Relaxed structures from a DFT study of amorphous Ir20Si80; melt-quenched

They can include metastable forms, forms that only their symmetry keeps from distorting, and reference structures, such as a clean host or a free molecule. Many lattices were held, and may come from another functional. Learned potentials proposed many of the starting structures, and made any amorphous part.

A cell of the glass (28 Ir and 112 Si atoms), relaxed in PBEsol with its volume free:
140
Lattice="13.087 0 0 0 13.087 0 0 0 13.087" pbc="T T T"
Si 5.265 12.531 0.023
Si 7.225 7.48 0.317
Ir 1.448 12.159 0.483
Ir 4.26 4.655 0.596
Ir 11.171 2.694 0.694
Si 12.564 4.735 0.67
Si 8.809 3.501 0.803
Si 11.552 8.075 0.82
Si 8.278 0.152 0.876
Si 10.543 12.427 0.979
Si 12.792 0.799 1.158
Si 8.308 10.835 1.197
Si 3.137 2.727 1.46
Si 3.432 6.841 1.456
Si 5.759 2.657 1.65
Si 1.617 8.75 1.581
Si 0.032 10.492 1.603
Ir 0.752 3.028 1.78
Si 8.806 5.724 1.786
Ir 10.597 10.098 1.845
Si 1.983 0.736 2.212
Si 5.902 5.27 2.217
Si 12.669 6.535 2.214
Si 5.191 8.372 2.277
Si 2.577 10.935 2.313
Si 5.008 12.478 2.396
Si 2.33 4.763 2.576
Ir 7.189 7.223 2.708
Si 8.706 1.457 2.813
Ir 11.085 0.775 2.872
Ir 7.655 3.615 2.862
Si 6.772 10.909 3.016
Si 11.534 3.173 3.051
Si 10.759 5.423 3.082
Ir 4.234 1.494 3.202
Ir 1.704 6.985 3.174
Si 8.75 9.034 3.162
Si 11.707 11.644 3.401
Ir 4.548 10.311 3.585
Si 11.213 8.495 3.684
Si 0.787 10.882 4.05
Si 7.244 13.042 4.053
Si 0.07 0.925 4.294
Si 3.789 3.944 4.322
Ir 2.222 12.761 4.319
Si 6.054 2.713 4.377
Si 0.539 3.237 4.381
Si 0.416 8.51 4.447
Si 3.267 8.39 4.523
Si 9.68 12.799 4.524
Ir 5.974 5.185 4.638
Si 8.864 4.513 4.663
Ir 10.29 10.421 4.861
Si 10.103 6.783 4.966
Si 6.942 7.507 5.025
Si 1.019 5.624 5.062
Si 7.996 10.846 5.093
Si 3.329 1.538 5.428
Si 4.203 11.894 5.411
Si 5.899 9.542 5.521
Ir 5.722 0.753 5.708
Si 4.463 6.682 5.705
Si 11.689 3.845 5.973
Si 12.07 6.207 6.109
Ir 2.188 3.494 6.163
Si 12.404 10.779 6.156
Si 9.427 3.023 6.395
Ir 8.281 6.17 6.369
Si 10.092 0.792 6.496
Si 1.199 12.409 6.484
Si 12.425 0.876 6.719
Si 6.707 4.394 6.816
Si 0.125 8.657 6.799
Si 2.583 8.885 6.835
Si 2.573 5.842 6.86
Si 6.958 12.043 6.946
Si 7.227 2.091 7.119
Si 10.07 10.498 7.238
Si 0.218 2.937 7.539
Si 3.776 10.853 7.486
Si 4.542 0.617 7.757
Si 4.782 7.763 7.823
Ir 5.997 9.946 7.932
Si 2.554 1.85 7.956
Si 7.229 7.62 7.957
Si 9.068 12.513 8.07
Si 3.334 4.056 8.292
Si 9.704 6.598 8.286
Ir 12.103 7.176 8.324
Si 9.541 4.137 8.457
Si 11.938 4.796 8.506
Si 1.477 7.251 8.462
Si 12.306 10.879 8.61
Ir 2.504 12.564 8.572
Si 8.348 9.644 8.709
Si 5.508 4.501 8.819
Si 11.877 0.049 8.943
Si 10.971 9.084 9.189
Si 0.83 0.977 9.616
Si 7.902 1.71 9.628
Si 1.434 10.713 9.63
Si 5.754 0.636 9.697
Ir 5.974 6.606 9.827
Si 6.347 11.394 9.832
Si 10.769 2.716 9.997
Ir 0.026 3.307 9.978
Si 7.823 4.837 10.027
Si 5.005 8.945 9.989
Si 2.565 8.658 10.11
Ir 9.882 0.418 10.171
Si 8.327 7.254 10.29
Si 2.255 4.006 10.36
Si 8.608 11.564 10.492
Si 5.581 2.83 10.564
Si 3.847 12.406 10.628
Si 12.209 7.08 10.721
Ir 9.33 9.328 10.906
Si 0.144 5.139 11.523
Si 4.408 6.618 11.581
Ir 7.689 3.127 11.715
Si 0.226 10.93 11.734
Si 11.407 12.551 11.743
Si 0.55 0.416 11.829
Ir 5.218 10.592 11.772
Si 10.302 4.038 11.91
Si 3.65 2.932 11.961
Si 10.257 7.319 12.083
Si 6.208 5.053 12.232
Si 0.198 8.559 12.231
Si 9.504 1.52 12.288
Si 2.409 5.61 12.259
Si 0.076 2.634 12.38
Ir 8.575 5.663 12.385
Si 7.433 9.724 12.394
Si 2.896 10.492 12.424
Ir 2.554 8.086 12.544
Si 10.877 10.129 12.499
Si 3.206 0.589 12.607
Si 6.529 1.404 12.882
Si 4.983 8.595 13.007

A cell of the glass (28 Ir and 112 Si atoms), relaxed in PBEsol with its volume free:
140
Lattice="13.1829 0 0 0 13.1829 0 0 0 13.1829" pbc="T T T"
Ir 1.426 1.896 0.015
Ir 4.453 9.534 0.119
Si 9.854 3.341 0.175
Si 9.088 13.021 0.289
Si 12.103 8.885 0.404
Si 6.147 12.887 0.445
Ir 8.181 4.969 0.702
Ir 5.71 2.12 0.811
Si 4.451 4.179 0.783
Si 6.068 6.141 1.036
Si 0.891 9.823 1.078
Si 3.481 11.332 1.162
Si 10.508 1.372 1.289
Si 12.698 2.035 1.474
Si 1.785 3.787 1.528
Si 11.766 6.698 1.474
Si 10.358 10.984 1.498
Si 8.311 7.274 1.572
Ir 7.854 11.477 1.616
Si 0.864 7.115 1.87
Si 12.77 4.369 2.013
Ir 10.352 8.607 1.995
Si 5.711 10.533 2.054
Si 3.577 8.509 2.222
Si 1.527 0.953 2.311
Ir 1.5 11.782 2.265
Si 4.203 1.383 2.566
Si 12.288 11.781 2.801
Si 8.517 4.991 3.049
Si 4.844 6.716 3.022
Si 6.505 1.677 3.227
Si 4.593 4.076 3.179
Si 8.491 9.678 3.169
Si 3.973 12.313 3.235
Ir 1.448 9.014 3.279
Si 9.869 1.252 3.531
Si 7.981 12.986 3.476
Ir 2.574 2.819 3.602
Si 12.195 9.489 3.608
Si 11.322 7.102 3.795
Ir 8.814 7.177 3.914
Si 5.284 9.164 3.912
Si 0.157 2.296 3.962
Si 10.009 3.484 4.132
Si 6.801 3.817 4.116
Si 12.153 4.343 4.214
Si 1.199 6.71 4.179
Si 11.677 0.116 4.507
Si 1.92 11.218 4.536
Si 2.729 4.971 4.718
Si 6.599 7.428 4.811
Ir 5.023 5.513 5.22
Si 6.084 0.26 5.286
Si 3.829 1.652 5.348
Si 2.223 8.663 5.549
Si 10.963 9.546 5.641
Si 8.493 9.806 5.605
Ir 3.928 12.385 5.62
Ir 12.571 6.168 5.706
Si 4.184 9.992 5.852
Si 8.025 12.117 5.859
Si 1.729 2.817 6.011
Si 8.432 6.033 6.048
Ir 13.095 1.229 6.087
Si 10.462 7.265 6.122
Si 10.638 11.929 6.112
Si 0.371 12.111 6.062
Si 9.466 3.303 6.403
Si 4.808 3.444 6.526
Ir 7.196 4.013 6.478
Si 3.498 6.806 6.532
Si 1.436 5.427 6.737
Si 2.199 0.452 6.796
Si 0.365 8.162 6.926
Si 7.235 1.567 7.036
Ir 7.394 8.111 7.033
Si 11.009 4.947 7.195
Ir 12.539 10.38 7.251
Si 11.165 1.8 7.379
Ir 9.285 0.161 7.486
Si 6.136 6.077 7.45
Ir 0.083 3.696 7.678
Si 5.239 8.945 7.731
Si 5.002 12.437 7.835
Si 9.43 7.83 8.273
Si 7.324 12.26 8.512
Si 11.031 11.805 8.592
Si 1.43 10.722 8.655
Si 4.48 3.079 8.82
Si 6.844 3.778 8.791
Si 1.654 7.446 8.812
Si 11.442 9.004 8.806
Si 3.954 10.596 8.965
Si 4.041 7.364 9.079
Si 1.905 13.097 9.087
Ir 5.893 1.148 9.166
Si 0.923 2.148 9.242
Si 1.226 5.163 9.269
Si 9.732 5.749 9.352
Si 7.363 8.862 9.351
Si 11.912 4.612 9.582
Si 9.697 0.998 9.69
Ir 5.38 5.45 9.721
Si 12.599 0.038 9.763
Ir 11.725 2.263 9.815
Si 9.845 10.269 10.108
Si 3.231 4.517 10.157
Si 3.893 0.479 10.359
Si 7.667 2.167 10.485
Ir 7.58 10.91 10.507
Ir 8.003 4.713 10.72
Si 6.875 7.031 10.772
Si 0.523 7.7 10.892
Si 0.772 10.135 10.876
Si 9.882 3.176 11.017
Si 5.241 10.455 11.03
Si 2.509 2.386 11.078
Si 11.237 6.665 11.088
Si 6.336 12.876 11.103
Ir 11.654 9.015 11.236
Si 9.352 12.42 11.217
Ir 0.055 5.39 11.438
Si 4.273 8.014 11.441
Si 13.133 2.973 11.667
Si 13.136 12.161 11.78
Si 4.53 5.743 12.017
Si 9.194 6.266 12.221
Ir 4.186 12.231 12.316
Si 11.115 11.182 12.38
Si 6.557 3.864 12.55
Si 2.211 8.992 12.482
Ir 2.576 4.462 12.565
Si 7.572 1.43 12.685
Si 9.636 8.591 12.757
Si 7.834 10.116 12.772
Si 1.637 6.57 12.917
Si 3.776 1.291 12.967
Si 6.431 8.118 12.981
Si 11.651 4.926 13.149
Si 1.784 12.713 13.101
